Relaxed structures: P4/nmm NdSF(001) on I-4 Cu2ZnSnS4(001)

4 cells of NdSF(001) on 2 of Cu2ZnSnS4(001), with [010] along [110]; the film is strained by −3.0% and −3.0% in the plane and +3.4% along its normal. The learned potential PET-MAD placed the film on the substrate, for up to three pairs of terminations. DFT then relaxed up to 6 Å on each side of the interface, with the rest of the substrate held and the rest of the film rigid, and the same atoms of each slab alone.

The interface (20 Cu, 24 F, 24 Nd, 64 S, 10 Sn and 10 Zn atoms), relaxed in r2SCAN+rVV10:
152
Lattice="5.3958 5.3958 0 -5.3958 5.3958 0 0 0 61.44" pbc="T T F"
Sn -2.011 4.812 6.937
Cu -0.123 2.827 7.856
S 1.45 4.235 8.055
S 3.944 6.588 8.056
S -1.204 6.821 8.138
S -4.053 4.078 8.156
Zn 2.673 2.724 9.227
Cu 0.039 0.102 9.327
Zn 2.616 7.963 9.312
Cu -0.026 5.345 9.389
S -1.45 4.073 10.742
S 4.023 4.155 10.672
S -3.949 6.685 10.727
S 1.371 6.588 10.762
Sn 0.007 2.693 12.069
Cu -2.689 5.389 12.111
Cu 2.738 5.356 12.105
Sn -0.009 8.102 12.053
S -3.968 4.091 13.503
S 1.427 4.091 13.503
S -1.427 6.701 13.503
S 3.968 6.701 13.503
Zn 0 0 14.803
Cu -2.698 2.698 14.803
Cu 2.698 2.698 14.803
Zn 0 5.396 14.803
S 1.305 1.427 16.102
S -1.305 3.968 16.102
S 1.305 6.823 16.102
S -1.305 9.364 16.102
Cu 0 2.698 17.495
Sn -2.698 5.396 17.495
Sn 2.698 5.396 17.495
Cu 0 8.094 17.495
S -1.27 1.393 18.887
S 1.27 4.003 18.887
S -1.27 6.789 18.887
S 1.27 9.399 18.887
Cu 0 0 20.187
Zn -2.698 2.698 20.187
Zn 2.698 2.698 20.187
Cu 0 5.396 20.187
S -1.393 4.125 21.487
S 4.003 4.125 21.487
S -4.003 6.666 21.487
S 1.393 6.666 21.487
Sn 0 2.698 22.879
Cu -2.698 5.396 22.879
Cu 2.698 5.396 22.879
Sn 0 8.094 22.879
S -3.968 4.091 24.272
S 1.427 4.091 24.272
S -1.427 6.701 24.272
S 3.968 6.701 24.272
Zn 0 0 25.572
Cu -2.698 2.698 25.572
Cu 2.698 2.698 25.572
Zn 0 5.396 25.572
S 1.305 1.427 26.872
S -1.305 3.968 26.872
S 1.305 6.823 26.872
S -1.305 9.364 26.872
Cu 0.073 2.773 28.218
Sn -2.69 5.396 28.331
Sn 2.684 5.386 28.253
Cu -0.044 8.072 28.289
S -1.201 1.411 29.551
S 1.393 9.222 29.632
S 1.268 4.044 29.672
S -1.277 6.805 29.751
Cu -5.053 5.485 30.713
Zn 2.691 2.796 31.049
Cu 0.019 5.361 31.073
Sn 3.771 6.919 32.092
Zn 0.839 8.909 32.154
S 1.173 1.551 32.299
S 4.015 4.224 32.343
S -1.23 3.978 32.402
S 1.303 6.705 32.415
Cu -2.886 5.312 32.886
S -1.417 6.733 34.527
S 1.31 9.461 34.614
S 1.334 4.05 34.669
S 4.009 6.742 34.669
Nd 3.979 4.02 35.514
Nd -1.349 4.071 35.52
Nd 1.278 6.717 35.517
Nd 1.332 1.385 35.55
F -2.737 5.401 37.141
F 5.352 5.398 37.135
F -0.047 8.091 37.124
F 2.655 8.096 37.129
F -0.049 2.692 37.163
F 2.676 2.687 37.17
F -0.053 5.413 37.159
F 2.671 5.41 37.161
Nd 1.308 9.445 38.746
Nd 1.311 4.052 38.756
Nd -1.389 6.746 38.773
Nd 4.004 6.748 38.76
S 1.308 1.352 39.682
S -1.389 4.05 39.682
S 4.006 4.05 39.682
S 1.308 6.747 39.682
S 1.309 4.05 41.728
S -1.389 6.748 41.728
S 4.007 6.748 41.728
S 1.309 9.445 41.728
Nd 1.307 1.351 42.652
Nd -1.391 4.048 42.652
Nd 4.005 4.048 42.652
Nd 1.307 6.746 42.652
F -0.041 2.7 44.271
F 2.657 2.7 44.27
F -2.739 5.398 44.271
F -0.041 5.397 44.27
F 2.657 5.398 44.271
F 5.355 5.397 44.27
F -0.041 8.096 44.271
F 2.657 8.095 44.27
Nd 1.308 4.049 45.889
Nd -1.39 6.747 45.889
Nd 4.006 6.747 45.889
Nd 1.308 9.445 45.889
S 1.308 1.352 46.812
S -1.389 4.05 46.812
S 4.006 4.05 46.812
S 1.308 6.747 46.812
S 1.309 4.05 48.859
S -1.389 6.748 48.859
S 4.007 6.748 48.859
S 1.309 9.445 48.859
Nd 1.307 1.349 49.828
Nd -1.391 4.047 49.828
Nd 4.005 4.047 49.828
Nd 1.307 6.745 49.828
F -0.04 2.694 51.508
F 2.663 2.697 51.507
F -2.737 5.391 51.508
F -0.035 5.395 51.507
F 2.658 5.391 51.508
F 5.361 5.395 51.507
F -0.04 8.089 51.508
F 2.663 8.093 51.507
Nd 1.309 4.04 53.2
Nd -1.389 6.738 53.2
Nd 4.007 6.738 53.2
Nd 1.309 9.436 53.2
S 1.311 1.346 54.227
S -1.387 4.044 54.227
S 4.009 4.044 54.227
S 1.311 6.742 54.227

The strained slab of P4/nmm NdSF(001) alone (24 F, 24 Nd and 24 S atoms), relaxed in r2SCAN+rVV10:
72
Lattice="5.3958 5.3958 0 -5.3958 5.3958 0 0 0 33.6" pbc="T T F"
S 1.29 4.071 7.054
S -1.408 6.769 7.054
S 3.988 6.769 7.054
S 1.29 9.467 7.054
Nd 1.29 1.373 8.057
Nd -1.408 4.071 8.057
Nd 3.988 4.071 8.057
Nd 1.29 6.769 8.057
F -0.059 2.722 9.673
F 2.638 2.723 9.673
F -2.757 5.42 9.673
F -0.06 5.421 9.673
F 2.639 5.42 9.673
F 5.335 5.421 9.673
F -0.059 8.118 9.673
F 2.638 8.119 9.673
Nd 1.289 4.072 11.286
Nd -1.409 6.77 11.286
Nd 3.987 6.77 11.286
Nd 1.289 9.468 11.286
S 1.288 1.375 12.212
S -1.409 4.073 12.212
S 3.986 4.073 12.212
S 1.288 6.771 12.212
S 1.289 4.073 14.258
S -1.409 6.771 14.258
S 3.987 6.771 14.258
S 1.289 9.469 14.258
Nd 1.287 1.374 15.182
Nd -1.411 4.072 15.182
Nd 3.985 4.072 15.182
Nd 1.287 6.769 15.182
F -0.061 2.724 16.801
F 2.637 2.723 16.799
F -2.759 5.421 16.801
F -0.061 5.421 16.799
F 2.637 5.421 16.801
F 5.335 5.421 16.799
F -0.061 8.119 16.801
F 2.637 8.118 16.799
Nd 1.288 4.072 18.419
Nd -1.41 6.77 18.419
Nd 3.986 6.77 18.419
Nd 1.288 9.468 18.419
S 1.288 1.375 19.342
S -1.409 4.073 19.342
S 3.986 4.073 19.342
S 1.288 6.771 19.342
S 1.289 4.073 21.388
S -1.409 6.771 21.388
S 3.987 6.771 21.388
S 1.289 9.469 21.388
Nd 1.287 1.373 22.357
Nd -1.411 4.07 22.357
Nd 3.985 4.07 22.357
Nd 1.287 6.768 22.357
F -0.06 2.717 24.037
F 2.643 2.72 24.036
F -2.757 5.415 24.037
F -0.055 5.418 24.036
F 2.638 5.415 24.037
F 5.341 5.418 24.036
F -0.06 8.113 24.037
F 2.643 8.116 24.036
Nd 1.289 4.063 25.73
Nd -1.409 6.761 25.73
Nd 3.987 6.761 25.73
Nd 1.289 9.459 25.73
S 1.291 1.369 26.756
S -1.407 4.067 26.756
S 3.989 4.067 26.756
S 1.291 6.765 26.756

The interface (20 Cu, 24 F, 24 Nd, 64 S, 10 Sn and 10 Zn atoms), relaxed in r2SCAN+rVV10:
152
Lattice="5.3958 5.3958 0 -5.3958 5.3958 0 0 0 60.48" pbc="T T F"
Cu 2.668 2.717 6.586
Zn 0.033 10.752 6.758
S -1.291 3.991 7.146
S 1.276 6.786 7.141
S 1.306 1.464 7.541
S -1.312 9.31 7.537
Sn -2.445 5.202 8.733
Sn 2.458 5.595 8.724
Cu -0.228 2.874 8.758
Cu 0.237 7.917 8.755
S -1.304 1.371 10.129
S 1.247 4.002 10.127
S -1.238 6.794 10.133
S 1.303 9.428 10.126
Zn -2.701 2.701 11.436
Zn 2.698 2.699 11.407
Cu 0.001 5.392 11.45
Cu 5.391 5.397 11.419
S -1.393 4.125 12.726
S 4.003 4.125 12.726
S -4.003 6.666 12.726
S 1.393 6.666 12.726
Sn 0 2.698 14.119
Cu -2.698 5.396 14.119
Cu 2.698 5.396 14.119
Sn 0 8.094 14.119
S -3.968 4.091 15.511
S 1.427 4.091 15.511
S -1.427 6.701 15.511
S 3.968 6.701 15.511
Zn 0 0 16.811
Cu -2.698 2.698 16.811
Cu 2.698 2.698 16.811
Zn 0 5.396 16.811
S 1.305 1.427 18.111
S -1.305 3.968 18.111
S 1.305 6.823 18.111
S -1.305 9.364 18.111
Cu 0 2.698 19.503
Sn -2.698 5.396 19.503
Sn 2.698 5.396 19.503
Cu 0 8.094 19.503
S -1.27 1.393 20.895
S 1.27 4.003 20.895
S -1.27 6.789 20.895
S 1.27 9.399 20.895
Cu 0 0 22.195
Zn -2.698 2.698 22.195
Zn 2.698 2.698 22.195
Cu 0 5.396 22.195
S -1.393 4.125 23.495
S 4.003 4.125 23.495
S -4.003 6.666 23.495
S 1.393 6.666 23.495
Sn 0 2.698 24.887
Cu -2.698 5.396 24.887
Cu 2.698 5.396 24.887
Sn 0 8.094 24.887
S -3.968 4.091 26.28
S 1.427 4.091 26.28
S -1.427 6.701 26.28
S 3.968 6.701 26.28
Cu -2.696 2.7 27.603
Cu 2.697 2.698 27.565
Zn 0.002 5.397 27.61
Zn -0.003 10.788 27.588
S 1.273 1.473 28.862
S -1.349 4.009 28.929
S 1.355 6.787 28.924
S -1.274 9.31 28.869
Cu -0.034 2.729 30.295
Sn 2.714 5.274 30.313
Sn -2.717 5.516 30.311
Cu 0.015 8.023 30.306
S 1.173 9.513 31.643
S -1.142 1.229 31.654
S 1.339 3.88 31.726
S -1.453 6.997 31.74
Zn -2.601 2.76 32.278
Cu 0.16 5.641 32.277
S -1.403 3.993 34.014
S 1.371 6.782 33.994
S 1.316 1.336 34.101
S -1.35 9.438 34.096
Nd 1.363 4.014 34.939
Nd 4.064 6.698 35.047
Nd -1.398 6.764 34.951
Nd 1.298 9.47 35.038
F -0.019 5.385 36.533
F -0.021 2.707 36.613
F 2.679 2.691 36.622
F -2.699 5.384 36.61
F 2.662 5.387 36.608
F -0.015 8.066 36.611
F 2.675 8.08 36.607
F 5.378 5.385 36.662
Nd 1.336 1.346 38.231
Nd -1.365 4.039 38.218
Nd 4.023 4.03 38.231
Nd 1.327 6.731 38.219
S 1.33 4.037 39.143
S -1.368 6.735 39.143
S 4.028 6.734 39.143
S 1.33 9.432 39.143
S 1.331 1.339 41.19
S -1.367 4.037 41.19
S 4.028 4.037 41.19
S 1.331 6.734 41.19
Nd 1.329 4.035 42.114
Nd -1.369 6.733 42.114
Nd 4.027 6.733 42.114
Nd 1.329 9.431 42.114
F -0.019 2.687 43.731
F 2.679 2.687 43.733
F -2.717 5.384 43.731
F -0.019 5.385 43.733
F 2.679 5.384 43.731
F 5.376 5.385 43.733
F -0.019 8.082 43.731
F 2.679 8.083 43.733
Nd 1.33 1.338 45.351
Nd -1.368 4.036 45.351
Nd 4.028 4.036 45.351
Nd 1.33 6.734 45.351
S 1.33 4.037 46.274
S -1.368 6.735 46.274
S 4.028 6.734 46.274
S 1.33 9.432 46.274
S 1.331 1.339 48.32
S -1.367 4.037 48.32
S 4.028 4.037 48.32
S 1.331 6.734 48.32
Nd 1.329 4.034 49.289
Nd -1.369 6.732 49.289
Nd 4.027 6.732 49.289
Nd 1.329 9.43 49.289
F -0.013 2.684 50.968
F 2.68 2.681 50.969
F -2.711 5.382 50.968
F -0.018 5.378 50.969
F 2.685 5.382 50.968
F 5.378 5.378 50.969
F -0.013 8.08 50.968
F 2.68 8.076 50.969
Nd -1.367 4.027 52.662
Nd -4.065 6.725 52.662
Nd 1.331 6.725 52.662
Nd -1.367 9.423 52.662
S 1.333 4.031 53.688
S -1.365 6.729 53.688
S 4.031 6.729 53.688
S 1.333 9.427 53.688
